Relaxed structures: amorphous SiO2/HfO2 with an oxide layer of 75% Yb and 25% Nd

Each slab has the added oxide between SiO2 below and HfO2 above. Learned potentials melted, quenched and relaxed it. DFT then relaxed only its middle, for up to 12 steps.

A slab (Hf24Nd2O108Si24Yb6), relaxed in r2SCAN:
164
Lattice="10.5 0 0 0 10.5 0 0 0 30" pbc="T T F"
O 8.34 2.939 5.498
O 9.342 5.638 5.737
O 2.795 9.296 5.928
O 4.373 0.968 6.086
O 0.444 3.66 6.096
O 0.24 7.899 6.061
Si 9.357 4.074 6.184
O 2.63 5.498 6.202
O 7.881 7.636 6.458
O 5.598 9.187 6.508
O 5.832 3.13 6.626
Si 9.432 7.019 6.605
Si 4.148 9.952 6.633
O 2.979 3.093 6.703
Si 1.805 4.212 6.828
O 5.072 6.774 6.795
Si 1.552 8.604 6.801
Si 4.413 2.364 6.934
Si 7.42 2.819 6.906
Si 6.339 7.835 7.072
Si 3.541 6.37 7.25
O 8.438 3.956 7.582
O 2.469 7.542 7.665
O 0.802 9.751 7.664
O 7.462 1.465 7.839
O 9.897 6.681 8.145
O 3.784 10.035 8.226
O 1.189 4.68 8.284
O 4.423 2.023 8.523
O 3.766 5.393 8.525
O 6.7 7.83 8.65
Si 0.62 0.262 8.904
O 9.77 1.144 8.89
O 1.883 1.278 8.904
Si 3.447 0.871 9.087
Si 0.252 5.694 9.145
Si 8.202 1.289 9.294
O 7.545 10.309 9.693
Si 3.14 5.506 10.02
Si 6.982 8.8 9.95
O 1.603 6.117 10.091
O 9.752 5.158 10.31
O 0.603 10.003 10.299
O 7.822 2.297 10.456
O 3.705 1.192 10.683
O 3.298 4.021 10.71
O 5.524 8.841 10.687
O 4.105 6.534 10.787
O 8.172 8.057 10.765
O 2.792 8.786 10.936
Si 4.213 8.072 11.32
Si 3.881 2.649 11.433
Si 1.341 9.258 11.533
O 5.492 2.796 11.793
Si 7.141 2.931 11.79
O 7.661 4.455 11.759
O 0.242 8.075 11.811
Si 9.19 5.009 11.86
Si 9.142 7.957 12.062
O 9.015 6.441 12.617
O 3.018 2.62 12.797
O 10.148 4.114 12.825
O 1.504 10.157 12.828
O 4.377 7.974 12.886
O 8.574 9.043 13.111
O 7.564 2.257 13.195
Nd 1.817 4.614 13.615
O 4.357 0.476 14.146
Yb 2.306 1.039 14.089
Yb 5.746 2.07 14.382
O 4.907 4.004 14.476
Nd 5.117 8.846 14.673
Si 8.682 9.568 14.658
O 9.471 0.463 14.779
Yb 9.387 2.584 14.841
O 1.129 2.892 14.83
O 1.268 6.381 15.01
O 7.119 9.948 15.155
O 4.392 6.645 15.44
O 9.089 8.325 15.599
Si 4.62 5.027 15.69
O 7.337 2.361 15.908
O 8.802 4.623 15.988
O 3.066 4.704 16.149
Yb 9.974 6.49 16.128
O 2.465 1.029 16.334
O 3.388 9 16.29
Hf 2.569 6.954 16.518
O 5.047 0.736 16.782
O 5.793 4.869 16.793
Si 3.562 0.005 16.92
O 10.182 1.98 16.944
Yb 1.785 3.085 16.933
Yb 7.278 0.472 17.036
Hf 7.42 3.918 17.206
O 0.842 7.849 17.342
O 0.707 5.004 17.377
O 3.276 6.622 18.306
O 6.71 2.372 18.415
O 8.867 10.189 18.522
O 3.678 2.868 18.568
O 3.503 10.386 18.57
O 8.958 3.387 18.74
O 9.319 6.641 18.737
Hf 10.084 1.47 18.805
O 6.264 10.244 18.767
Hf 10.39 8.596 18.926
Hf 5.039 1.353 19.083
Hf 10.417 4.821 19.144
O 1.03 2.869 19.217
O 0.847 10.459 19.334
O 6.915 4.915 19.578
O 1.464 8.132 20.067
Hf 2.761 3.372 20.24
O 1.552 5.143 20.207
Hf 7.847 6.575 20.244
Hf 2.98 6.654 20.2
Hf 7.58 3.086 20.294
O 6.725 8.163 20.259
Hf 2.564 9.914 20.295
Hf 7.547 9.961 20.26
O 9.007 1.491 20.616
O 3.572 1.371 20.709
O 6.328 1.467 20.687
O 9.193 8.5 20.666
O 3.984 4.906 20.764
O 9.146 4.917 20.822
O 3.864 8.447 20.768
O 2.664 3.166 22.378
O 7.915 3.166 22.368
O 2.665 6.665 22.379
O 7.916 6.665 22.368
O 2.664 10.167 22.379
O 7.914 10.167 22.369
O 5.189 3.161 22.573
O 10.442 3.163 22.568
O 5.19 6.66 22.572
O 10.443 6.663 22.566
O 5.189 10.161 22.573
O 10.441 10.161 22.57
Hf 4.076 1.412 22.865
Hf 9.329 1.412 22.853
Hf 4.076 4.911 22.865
Hf 9.328 4.912 22.853
Hf 4.078 8.411 22.863
Hf 9.329 8.411 22.853
Hf 1.411 3.161 23.961
Hf 6.666 3.16 23.955
Hf 1.411 6.661 23.96
Hf 6.665 6.66 23.954
Hf 1.412 10.16 23.961
Hf 6.666 10.16 23.955
O 2.706 1.415 24.337
O 7.959 1.414 24.325
O 2.706 4.912 24.336
O 7.958 4.913 24.323
O 2.706 8.414 24.335
O 7.958 8.413 24.323
O 0.265 1.411 24.381
O 5.519 1.411 24.386
O 0.264 4.913 24.382
O 5.518 4.911 24.386
O 0.264 8.41 24.383
O 5.518 8.41 24.386

A slab (Hf24Nd2O108Si24Yb6), relaxed in r2SCAN:
164
Lattice="10.5 0 0 0 10.5 0 0 0 29" pbc="T T F"
O 6.88 1.986 5.231
O 9.453 3.037 5.221
O 0.9 5.006 5.324
O 8.8 5.603 5.445
O 7.811 8.13 5.466
O 8.746 0.333 5.604
O 3.539 5.602 5.622
O 6.226 5.941 5.724
Si 8.409 1.913 5.807
Si 9.922 4.499 5.841
O 1.839 7.519 5.835
O 4.389 0.881 5.883
O 4.967 3.49 5.93
Si 2.026 5.938 6.088
Si 7.684 6.596 6.067
O 2.057 10.131 6.135
Si 5.539 1.998 6.154
Si 4.941 5.082 6.241
O 10.185 8.838 6.153
Si 8.664 9.329 6.214
Si 1.22 8.806 6.578
Si 3.386 0.126 6.925
O 8.416 2.32 7.378
O 10.035 4.465 7.47
O 3.985 9.291 7.611
O 5.978 1.661 7.7
O 1.813 5.718 7.689
O 7.998 6.759 7.682
O 8.048 9.364 7.734
O 4.933 5.23 7.844
O 3.024 1.074 8.168
O 1.264 8.725 8.199
O 1.68 3.224 8.267
Si 0.859 4.606 8.384
O 5.887 7.891 8.393
Si 7.259 2.281 8.493
Si 7.469 8.053 8.534
O 6.756 3.781 8.856
Si 4.512 8.521 8.912
Si 2.847 2.406 9.074
Si 5.31 4.465 9.213
O 4.174 3.259 9.38
O 3.589 7.395 9.519
Si 0.802 9.188 9.641
O 0.574 0.272 9.696
O 0.118 4.953 9.781
O 7.67 1.733 9.988
O 7.624 7.806 10.113
O 9.981 8.441 10.116
O 4.971 9.489 10.177
O 5.457 5.406 10.479
O 2.339 1.926 10.592
O 10.315 2.573 10.669
O 2.131 5.789 10.843
O 1.873 8.71 10.787
Si 0.82 1.359 10.875
Si 2.743 7.237 10.873
Si 10.069 4.141 11.055
O 8.418 4.171 11.116
Si 8.784 8.257 11.161
Si 7.673 2.679 11.357
Si 5.742 9.384 11.6
O 8.243 9.648 11.809
O 6.243 3.145 11.888
Yb 6.864 5.982 11.927
O 8.901 7.039 12.173
O 6.003 7.981 12.238
O 5.685 0.276 12.283
O 0.505 0.6 12.293
O 0.168 4.49 12.494
O 3.084 7.411 12.467
O 8.445 1.992 12.648
Yb 4.758 2.089 12.904
Yb 2.05 5.344 12.878
Hf 9.193 0.133 13.233
Nd 1.865 9.218 13.241
O 3.587 3.966 13.43
O 3.011 0.754 13.481
O 7.728 5.428 13.803
O 10.175 8.971 13.809
Yb 9.451 6.766 14.334
O 4.85 6.116 14.381
O 1.099 6.192 14.612
O 5.741 3.561 14.747
Si 4.462 4.569 14.686
O 5.164 1.114 14.838
Nd 8.072 3.539 14.758
Si 3.713 0.407 14.912
O 3.494 9.3 15.026
O 8.451 0.496 15.059
Hf 4.719 7.64 15.647
O 6.087 8.965 15.569
O 9.196 5.184 15.975
O 8.379 7.769 16.002
O 3.042 1.265 16.124
O 3.648 4.407 16.077
Hf 7.649 9.785 16.419
Yb 1.748 5.532 16.511
Yb 5.209 2.369 16.625
O 2.985 7.363 16.61
Hf 7.889 6.21 17.138
O 6.974 3.599 17.241
O 5.846 6.761 17.24
O 6.207 0.484 17.394
O 1.339 3.346 17.609
O 0.708 7.037 17.685
O 0.997 10.43 17.758
Hf 2.348 1.485 17.973
Hf 2.205 8.506 18.143
O 8.719 9.931 18.119
O 4.183 2.03 18.493
O 3.439 10.107 18.515
O 8.341 7.238 18.707
O 9.082 4.802 18.794
Hf 5.27 0.286 19.14
O 9.149 2.136 19.087
Hf 7.465 3.47 19.138
O 3.512 7.397 19.113
Hf 10.101 0.176 19.181
Hf 0.161 3.538 19.205
Hf 10.15 6.838 19.33
Hf 5.391 7.037 19.27
O 1.148 1.731 19.721
O 6.41 5.235 19.695
O 0.718 8.706 19.7
O 6.04 8.873 19.655
O 6.486 1.823 19.798
O 0.96 5.306 19.792
O 5.038 0.043 21.389
O 10.287 0.04 21.386
O 5.037 3.54 21.39
O 10.286 3.535 21.381
O 5.037 7.04 21.389
O 10.285 7.039 21.382
O 2.318 0.039 21.58
O 7.568 0.045 21.584
O 2.317 3.542 21.577
O 7.566 3.542 21.583
O 2.317 7.04 21.581
O 7.566 7.043 21.589
Hf 1.203 1.79 21.863
Hf 6.452 1.793 21.873
Hf 1.204 5.288 21.864
Hf 6.454 5.292 21.874
Hf 1.204 8.79 21.865
Hf 6.455 8.794 21.872
Hf 3.79 0.04 22.972
Hf 9.041 0.042 22.972
Hf 3.788 3.54 22.972
Hf 9.042 3.54 22.97
Hf 3.791 7.039 22.974
Hf 9.044 7.04 22.973
O 5.088 1.79 23.349
O 10.34 1.791 23.342
O 5.089 5.291 23.348
O 10.34 5.288 23.338
O 5.088 8.79 23.345
O 10.34 8.785 23.341
O 2.645 1.792 23.389
O 7.897 1.793 23.397
O 2.645 5.29 23.394
O 7.899 5.291 23.399
O 2.646 8.791 23.395
O 7.898 8.796 23.399

A slab (Hf24Nd2O108Si24Yb6), relaxed in r2SCAN:
164
Lattice="10.5 0 0 0 10.5 0 0 0 30" pbc="T T F"
O 8.882 0.385 5.395
O 0.942 1.291 5.489
O 3.593 0.827 5.622
O 0.524 9.231 5.618
O 6.196 0.616 5.707
O 0.556 6.672 5.849
Si 10.387 0.167 5.975
O 2.601 3.229 6.13
Si 7.65 1.052 6.241
Si 2.325 1.642 6.231
O 7.774 2.646 6.188
O 9.667 4.363 6.346
O 2.803 8.039 6.354
O 5.389 7.23 6.537
Si 1.197 8.036 6.47
Si 4.857 0.524 6.606
O 7.023 5.058 6.611
O 4.294 5.002 6.942
Si 0.125 5.529 6.916
Si 8.195 3.984 6.967
Si 5.708 5.776 7.199
Si 4.173 8.086 7.215
Si 2.924 4.26 7.346
O 4.696 9.592 7.307
O 10.269 0.291 7.585
O 1.544 5.079 7.576
O 7.701 0.554 7.793
O 2.305 1.253 7.834
O 4.858 1.587 7.864
O 9.619 6.216 8.01
O 0.794 8.129 8.068
O 8.791 8.791 8.49
Si 8.999 10.402 8.495
O 8.339 3.732 8.564
Si 3.509 1.893 8.741
O 3.883 7.493 8.709
Si 9.894 7.629 8.746
O 3.242 3.494 8.751
O 5.988 5.991 8.787
Si 4.997 6.858 9.726
O 9.098 0.464 9.981
Si 8.197 3.878 10.169
O 3.646 1.457 10.288
O 10.091 7.482 10.336
O 5.88 7.983 10.488
O 8.55 5.385 10.597
O 6.764 3.435 10.701
O 9.34 2.951 10.935
O 4.327 5.941 10.892
O 3.64 9.238 11.031
Si 9.687 1.374 11.157
O 0.736 1.146 11.369
Si 9.425 6.472 11.408
Si 5.191 9.159 11.361
O 6.079 10.462 11.454
Yb 2.515 0.309 11.775
Nd 5.499 2.035 11.756
O 0.029 5.795 12.343
O 8.325 7.292 12.318
O 8.94 0.891 12.538
Si 4.535 5.678 12.465
O 4.075 4.131 12.75
O 6.045 5.94 12.975
O 5.112 8.697 13.021
O 3.352 1.726 13.118
O 3.525 6.607 13.359
Si 7.463 6.601 13.5
O 2.543 9.15 13.658
Si 3.215 3.173 13.803
Yb 10.313 4.358 13.761
Si 3.805 8.115 13.849
Si 9.271 0.927 14.104
O 8.302 5.304 14.078
O 5.857 1.302 14.205
O 1.752 3.582 14.267
O 9.401 2.481 14.601
O 0.22 0.333 14.696
O 7.252 7.653 14.714
Yb 6.228 9.593 14.709
O 8.213 10.438 14.827
O 4.226 3.249 15.147
Hf 1.356 9.278 15.308
Si 5.622 2.338 15.393
O 4.364 8.269 15.382
O 10.312 8.129 15.629
O 6.858 3.285 15.862
O 10.337 4.972 15.915
O 2.06 7.389 15.944
Yb 8.08 5.08 16.147
Yb 8.708 9.175 16.52
Nd 0.179 2.28 16.623
O 6.623 9.413 16.824
O 5.261 1.738 16.866
Hf 0.434 6.56 16.936
O 1.633 10.204 17.031
O 5.01 5.742 17.107
Hf 3.62 7.198 17.17
O 8.8 6.866 17.251
Yb 3.964 3.62 17.442
O 8.789 0.807 17.507
O 2.361 5.374 17.579
O 8.764 3.656 17.663
O 2.23 2.456 17.785
Hf 7.086 2.2 17.938
O 4.045 8.997 18.047
O 5.965 3.763 18.544
O 9.851 8.982 18.485
O 1.813 7.618 18.594
Hf 5.922 9.422 18.654
O 6.702 7.455 18.797
Hf 2.203 9.593 18.82
O 6.286 0.752 19.029
O 10.439 2.185 19.01
Hf 5.782 5.701 18.995
O 10.424 5.923 18.996
Hf 8.741 7.404 19.24
Hf 9.427 0.334 19.424
O 4.03 6.747 19.401
Hf 9.52 3.964 19.546
Hf 2.093 5.641 19.573
O 3.411 0.557 19.689
Hf 1.898 2.157 19.713
O 3.551 4.001 19.652
O 7.821 5.463 19.793
O 0.913 0.214 19.907
O 8.078 2.309 19.855
O 7.874 9.301 19.864
O 1.021 4.006 20.191
O 5.434 9.137 20.832
O 5.463 5.612 21.049
O 5.413 2.151 21.128
O 8.886 7.37 21.38
Hf 4.418 0.409 21.475
O 8.93 0.426 21.458
O 8.918 3.975 21.497
O 2.934 5.808 21.536
O 3.041 9.041 21.543
O 2.957 2.203 21.573
Hf 4.466 3.824 21.561
Hf 4.412 7.437 21.56
Hf 7.393 2.151 21.824
Hf 7.392 5.654 21.823
Hf 7.393 9.152 21.826
O 6.503 0.402 22.449
O 6.504 3.902 22.441
O 0.478 2.142 22.48
O 0.477 5.647 22.483
O 6.502 7.402 22.45
O 0.477 9.146 22.491
Hf 9.915 0.4 23.196
Hf 9.916 3.9 23.183
Hf 9.915 7.4 23.192
O 3.555 0.398 23.369
Hf 2.228 2.147 23.416
O 3.557 3.902 23.368
Hf 2.229 5.649 23.418
O 3.559 7.4 23.38
Hf 2.23 9.146 23.422
O 8.701 2.15 23.543
O 8.699 5.644 23.538
O 8.698 9.146 23.549
O 1.189 0.4 24.265
O 1.19 3.895 24.256
O 1.188 7.394 24.263

A slab (Hf24Nd2O108Si24Yb6), relaxed in r2SCAN:
164
Lattice="10.5 0 0 0 10.5 0 0 0 29" pbc="T T F"
O 8.595 2.858 5.169
O 0.786 3.398 5.345
O 10.207 0.818 5.434
O 5.875 2.416 5.491
O 2.65 5.409 5.508
O 3.262 2.797 5.644
O 3.583 8.041 5.718
O 1.741 9.798 5.71
Si 10.053 2.413 5.772
O 4.184 0.282 5.93
Si 2.167 3.931 6.049
Si 7.246 3.088 6.071
O 9.866 8.601 6.128
Si 4.482 1.883 6.175
Si 0.245 10.005 6.244
O 5.073 6.066 6.282
Si 3.532 6.531 6.322
O 7.477 7.368 6.319
Si 3.209 9.513 6.305
O 7.181 4.684 6.353
Si 6.567 6.095 6.856
Si 8.673 8.107 7.152
O 10.048 2.59 7.382
O 7.49 2.323 7.48
O 2.063 4.099 7.683
O 4.572 2.184 7.764
O 2.935 6.519 7.842
O 0.291 10.341 7.834
O 3.147 9.309 7.907
O 8.343 9.506 7.946
Si 8.811 2.454 8.402
O 8.938 7.068 8.421
O 6.499 6.269 8.477
Si 2.335 5.307 8.754
Si 9.527 10.202 8.844
O 8.773 3.867 9.187
Si 3.99 9.397 9.324
O 4.847 0.293 9.438
O 9.036 1.148 9.361
Si 4.343 1.853 9.358
O 4.935 8.1 9.456
O 1.124 5.628 9.707
Si 6.076 7.027 9.82
O 3.41 4.8 9.888
O 2.808 1.781 10.034
Si 8.889 7.531 9.972
O 9.659 9.034 10.065
O 5.147 3.003 10.234
O 7.346 7.852 10.417
Si 9.094 4.514 10.638
O 3.087 9.384 10.693
O 5.694 5.773 10.762
O 9.227 6.149 10.758
Si 4.726 4.476 10.871
O 10.443 3.839 11.226
O 7.857 3.99 11.543
Hf 1.839 4.973 11.507
Si 2.223 1.586 11.577
O 0.757 1.024 12.042
O 2.216 6.811 12.008
Si 3.59 9.708 12.214
O 2.081 3.033 12.274
O 4.042 4.599 12.31
O 3.394 0.818 12.448
O 5.094 9.309 12.57
O 8.765 1.767 12.814
Si 7.816 3.123 12.929
O 0.098 8.211 12.922
Hf 0.108 2.826 13.113
Si 1.587 7.749 13.143
O 0.747 4.918 13.245
Nd 9.156 9.877 13.208
O 2.614 9.034 13.325
O 6.324 3.116 13.407
O 8.867 3.916 13.933
O 7.197 9.157 14.021
Si 5.621 8.958 14.121
Yb 5.133 4.46 14.446
O 1.983 7.044 14.623
O 4.865 7.558 14.564
Hf 1.618 5.036 14.931
O 0.818 2.776 15.003
O 3.195 3.967 14.969
O 4.833 9.947 15.234
O 8.785 7.232 15.267
Nd 3.265 1.545 15.412
Yb 8.5 5.255 15.548
O 9.668 9.76 15.451
Hf 3.292 8.398 15.697
O 5.241 2.784 15.836
O 2.197 10.022 15.878
O 6.377 5.479 15.966
Si 8.835 8.548 16.138
O 0.197 5.231 16.204
O 7.524 8.92 17.024
Yb 0.128 3.028 17.239
O 2.18 7.64 17.243
Yb 0.584 10.159 17.31
O 8.823 4.326 17.425
O 4.639 8.089 17.442
O 4.258 1.091 17.547
O 9.573 1.178 17.516
O 4.12 4.804 17.522
O 9.82 8.213 17.512
O 1.727 1.599 17.698
Hf 5.622 6.191 17.702
Yb 5.817 10.049 17.749
Hf 5.345 2.906 17.759
Yb 0.547 6.402 18.002
O 6.789 1.602 18.155
O 1.341 4.335 18.401
O 6.368 4.39 18.688
O 7.278 6.704 18.691
O 1.935 9.752 18.975
Hf 3.015 0.958 19.115
Hf 8.462 1.087 19.136
Hf 3.165 8.131 19.07
Hf 8.412 8.353 19.113
Hf 3.03 4.83 19.215
Hf 8.23 4.811 19.2
O 7.175 9.865 19.377
O 4.02 2.9 19.505
O 1.98 6.567 19.543
O 9.301 2.962 19.617
O 4.499 6.445 19.567
O 9.58 6.412 19.61
O 4.394 9.9 19.57
O 9.705 9.943 19.607
O 3.188 1.181 21.259
O 8.438 1.187 21.253
O 3.184 4.685 21.257
O 8.433 4.687 21.255
O 3.186 8.185 21.26
O 8.436 8.178 21.257
O 5.715 1.181 21.446
O 5.711 4.681 21.447
O 5.713 8.182 21.448
O 0.463 1.18 21.456
O 0.461 4.681 21.46
O 0.463 8.175 21.458
Hf 4.597 2.93 21.738
Hf 9.849 2.93 21.741
Hf 4.597 6.431 21.737
Hf 9.847 6.428 21.747
Hf 4.597 9.932 21.741
Hf 9.85 9.928 21.74
Hf 1.934 1.179 22.845
Hf 7.184 1.181 22.837
Hf 1.935 4.679 22.846
Hf 7.181 4.68 22.838
Hf 1.935 8.178 22.847
Hf 7.182 8.18 22.839
O 3.228 2.93 23.211
O 8.476 2.933 23.21
O 3.231 6.431 23.214
O 8.476 6.43 23.218
O 3.228 9.933 23.217
O 8.476 9.934 23.207
O 0.786 2.929 23.271
O 6.034 2.931 23.264
O 0.788 6.428 23.278
O 6.035 6.431 23.263
O 0.786 9.927 23.27
O 6.036 9.931 23.265

A slab (Hf24Nd2O108Si24Yb6), relaxed in r2SCAN:
164
Lattice="10.5 0 0 0 10.5 0 0 0 29" pbc="T T F"
O 2.804 2.815 5.276
O 8.186 3.61 5.257
O 5.684 2.677 5.423
O 4.209 0.537 5.487
O 9.304 6.249 5.513
O 7.726 0.898 5.641
O 0.268 4.088 5.597
O 0.856 7.983 5.698
Si 4.201 2.12 5.849
Si 7.235 2.443 5.931
Si 9.264 4.665 5.93
O 8.827 8.846 5.94
O 6.186 9.282 5.919
O 3.549 8.567 6.006
Si 1.425 3.113 6.167
Si 9.853 7.605 6.25
Si 4.667 9.713 6.307
Si 7.643 9.903 6.332
O 0.707 1.694 6.561
Si 2.077 8.446 6.682
O 1.689 9.894 7.286
O 4.124 2.274 7.454
O 8.797 4.752 7.485
O 7.365 2.613 7.554
O 1.978 3.761 7.553
Si 0.971 0.713 7.844
O 2.145 7.383 7.915
O 10.065 7.369 7.876
O 4.688 10.034 7.896
O 7.71 10.076 7.943
Si 2.926 2.761 8.421
Si 7.881 3.848 8.472
O 10.11 0.345 8.607
O 1.993 1.491 8.851
Si 0.854 7.152 8.879
O 6.572 4.559 9.031
Si 8.659 10.459 9.199
Si 4.321 9.971 9.501
O 8.906 3.627 9.699
O 3.279 3.563 9.764
O 1.163 5.827 9.852
O 2.895 9.294 9.946
O 4.732 6.682 9.996
O 8.275 1.244 10.098
O 0.742 8.206 10.079
O 4.266 0.918 10.301
Yb 5.023 4.661 10.316
O 5.541 9.189 10.269
O 8.758 9.273 10.314
Si 9.119 2.466 10.791
Si 5.513 7.712 10.896
O 0.171 2.424 11.137
O 9.589 6.524 11.063
O 6.994 7.137 11.239
Si 1.802 9.114 11.215
Si 0.704 6.536 11.304
Yb 1.746 3.704 11.358
Si 9.345 9.544 11.813
O 0.435 9.886 11.785
Si 3.845 0.938 11.886
Si 8.34 6.763 12.004
O 5.903 3.92 12.122
O 1.687 7.651 12.097
O 8.294 2.799 12.184
O 3.083 2.317 12.334
O 3.537 5.212 12.267
O 2.932 10.087 12.289
O 0.882 5.356 12.42
O 4.768 7.74 12.399
O 8.579 0.146 12.637
Si 7.346 3.939 12.803
O 8.898 8.147 12.784
O 5.149 0.893 12.871
O 8.069 5.407 12.879
Si 4.007 6.486 13.172
Yb 7.398 1.025 13.915
Nd 4.428 3.318 13.993
O 5.211 5.777 14.094
O 3.085 7.257 14.247
O 7.135 3.348 14.323
Nd 4.401 9.483 14.331
Yb 1.139 6.386 14.43
O 6.665 9.564 14.371
O 2.611 4.361 14.987
Hf 8.402 8.82 15.018
O 7.516 6.819 15.088
O 10.348 4.571 15.192
O 10.201 7.743 15.298
O 8.861 0.254 15.359
Si 5.995 6.4 15.394
O 4.723 1.076 15.468
Yb 8.348 4.554 15.79
O 5.218 7.72 15.913
Hf 1.291 4.051 16.399
O 6.059 5.075 16.368
O 1.286 6.193 16.854
O 0.982 2.165 16.966
O 8.6 2.857 17.114
O 8.46 8.866 17.104
Yb 9.864 0.825 17.188
O 8.896 6.004 17.337
O 3.385 9.57 17.273
Hf 4.567 0.908 17.428
O 3.458 2.755 17.364
Hf 10.271 7.601 17.358
O 0.562 9.507 17.369
O 3.94 6.077 17.684
Hf 4.733 8.067 17.844
Hf 4.85 4.208 17.888
O 5.914 2.295 17.976
O 5.858 9.901 18.034
O 1.288 4.269 18.534
O 6.429 7.509 18.751
Hf 7.596 9.299 18.842
Hf 2.042 2.388 18.917
Hf 7.693 2.73 18.852
Hf 2.283 6.032 18.856
Hf 1.95 9.579 18.858
O 8.439 0.732 19.04
O 6.454 4.491 18.999
Hf 7.821 5.987 18.987
O 1.08 7.656 18.991
O 0.888 0.793 19.192
O 3.476 0.822 19.269
O 8.927 7.768 19.394
O 3.525 7.912 19.422
O 3.624 4.276 19.471
O 8.893 4.272 19.478
O 2.404 2.528 21.027
O 7.655 2.536 21.03
O 2.41 6.034 21.026
O 7.658 6.033 21.031
O 2.408 9.539 21.03
O 7.659 9.533 21.03
O 4.933 2.531 21.224
O 10.183 2.534 21.226
O 4.936 6.034 21.227
O 10.185 6.032 21.22
O 4.937 9.534 21.221
O 10.185 9.533 21.228
Hf 3.818 0.782 21.514
Hf 9.071 0.782 21.514
Hf 3.822 4.282 21.51
Hf 9.069 4.283 21.514
Hf 3.823 7.784 21.512
Hf 9.071 7.782 21.514
Hf 1.156 2.531 22.613
Hf 6.404 2.532 22.614
Hf 1.157 6.031 22.609
Hf 6.408 6.032 22.617
Hf 1.157 9.533 22.615
Hf 6.406 9.533 22.614
O 0.008 0.783 23.041
O 2.45 0.784 22.989
O 5.257 0.782 23.04
O 7.698 0.785 22.985
O 0.01 4.285 23.039
O 2.451 4.282 22.98
O 5.259 4.282 23.038
O 7.7 4.284 22.989
O 0.01 7.78 23.04
O 2.451 7.784 22.981
O 5.26 7.786 23.042
O 7.701 7.782 22.987

A slab (Hf24Nd2O108Si24Yb6), relaxed in r2SCAN:
164
Lattice="10.5 0 0 0 10.5 0 0 0 29" pbc="T T F"
O 7.322 1.73 5.353
O 6.641 9.567 5.432
O 9.236 10.458 5.461
O 7.495 7.1 5.618
O 0.609 8.67 5.577
O 7.77 4.581 5.67
O 1.306 0.767 5.821
Si 7.697 0.242 5.905
O 10.034 6.24 5.884
O 4.83 7.526 6.02
O 2.22 6.694 6.078
Si 0.179 10.134 6.116
Si 6.352 8.117 6.164
O 3.028 2.708 6.291
Si 7.357 3.101 6.259
Si 8.454 5.959 6.26
O 4.219 4.967 6.38
Si 0.727 7.261 6.378
Si 3.73 6.478 6.644
O 5.844 3.1 6.876
Si 1.938 1.7 6.993
Si 4.263 3.494 7.047
O 8.655 2.882 7.188
O 7.672 0.173 7.539
O 6.643 8.289 7.747
O 0.143 10.117 7.746
O 0.671 2.4 7.794
O 8.443 6.073 7.894
O 0.541 7.594 7.979
O 2.887 0.908 8.079
O 3.634 6.554 8.242
Si 9.725 2.888 8.375
Si 7.491 9.409 8.548
O 3.903 3.24 8.639
Si 0.024 8.908 8.826
O 10.012 4.357 9.01
O 8.913 8.84 9.11
Si 3.52 1.784 9.299
Si 9.001 5.615 9.352
O 9.16 1.936 9.538
Si 4.213 7.131 9.631
O 4.157 8.755 9.682
O 5.746 6.69 9.788
O 4.702 0.883 9.899
O 6.651 9.756 9.871
O 0.878 9.123 10.152
O 7.735 5.22 10.301
O 9.984 6.502 10.29
Si 5.128 9.882 10.36
O 2.556 2.149 10.569
O 3.422 6.402 10.881
Si 6.698 6.267 11.033
Si 9.459 1.86 11.148
O 0.28 0.925 11.275
Nd 0.865 4.784 11.41
O 3.842 3.964 11.646
Si 0.905 9.983 11.568
O 9.832 3.31 11.695
O 7.441 7.476 11.73
O 8.22 1.159 11.914
Si 3.149 2.574 12.036
O 5.006 9.722 11.978
O 2.453 10.119 11.994
Si 4.099 5.502 12.12
Yb 9.446 7.546 12.126
O 5.709 5.606 12.153
O 0.063 9.189 12.64
O 4.054 1.493 12.783
Si 3.793 10.372 12.865
O 1.929 2.998 13.029
O 10.446 5.955 12.976
O 3.264 5.781 13.434
Hf 7.824 0.83 13.806
O 3.575 9.83 14.377
O 6.081 0.312 14.456
Si 1.65 2.711 14.64
O 9.018 10.038 14.71
O 8.123 2.444 14.789
O 0.813 1.335 14.851
O 8.684 7.372 15.027
Yb 10.433 6.037 15.094
O 5.22 7.593 15.086
O 0.711 3.918 15.208
O 1.268 7.644 15.158
Yb 3.22 6.862 15.271
O 2.999 2.52 15.52
Si 8.639 8.854 15.733
Hf 5.176 9.526 15.708
Nd 1.442 9.737 16.067
Yb 9.834 2.247 16.223
Yb 6.799 6.719 16.205
O 7.1 8.964 16.253
O 7.563 4.735 16.41
Yb 6.673 2.632 16.489
O 3.447 8.565 16.832
O 8.067 1.14 17.026
O 9.615 8.983 17.047
O 5.104 0.742 17.086
O 2.813 5.739 17.067
O 10.466 6.185 17.22
Hf 3.472 2.276 17.435
O 4.917 3.633 17.358
O 0.218 0.757 17.477
O 10.042 3.708 17.728
O 8.171 6.946 17.988
O 5.567 7.187 17.994
Hf 1.211 4.894 18.204
O 2.875 0.509 18.305
Hf 8.456 4.824 18.267
Hf 8.687 0.005 18.453
O 2.019 3.056 18.47
O 7.238 3.194 18.512
Hf 3.543 7.177 18.514
Hf 10.305 7.517 18.807
O 6.734 9.745 18.922
O 0.9 9.254 18.965
Hf 4.936 0.114 19.082
O 1.667 6.654 19.122
Hf 1.064 0.655 19.269
Hf 5.561 4.025 19.264
Hf 6.941 7.544 19.438
O 9.544 1.375 19.598
O 4.573 2.085 19.553
O 4.158 5.498 19.613
O 6.946 5.492 19.633
O 9.778 5.614 19.634
O 4.108 8.885 19.647
O 8.885 8.741 19.697
O 0.268 0.239 21.29
O 5.517 0.239 21.279
O 0.266 3.737 21.286
O 5.514 3.742 21.279
O 0.268 7.243 21.285
O 5.516 7.238 21.277
O 2.989 0.242 21.472
O 8.242 0.24 21.479
O 2.985 3.74 21.471
O 8.24 3.741 21.479
O 2.99 7.24 21.479
O 8.238 7.243 21.474
Hf 4.105 1.992 21.758
Hf 9.357 1.991 21.771
Hf 4.103 5.489 21.761
Hf 9.353 5.493 21.764
Hf 4.106 8.992 21.759
Hf 9.357 8.99 21.77
Hf 1.524 0.239 22.87
Hf 6.769 0.238 22.865
Hf 1.519 3.738 22.869
Hf 6.766 3.74 22.865
Hf 1.519 7.24 22.869
Hf 6.766 7.239 22.864
O 0.225 1.991 23.247
O 5.473 1.993 23.232
O 0.221 5.494 23.237
O 5.469 5.491 23.236
O 0.227 8.989 23.244
O 5.473 8.991 23.233
O 2.669 1.99 23.288
O 7.914 1.99 23.292
O 2.663 5.486 23.289
O 7.911 5.492 23.288
O 2.67 8.993 23.288
O 7.915 8.988 23.292
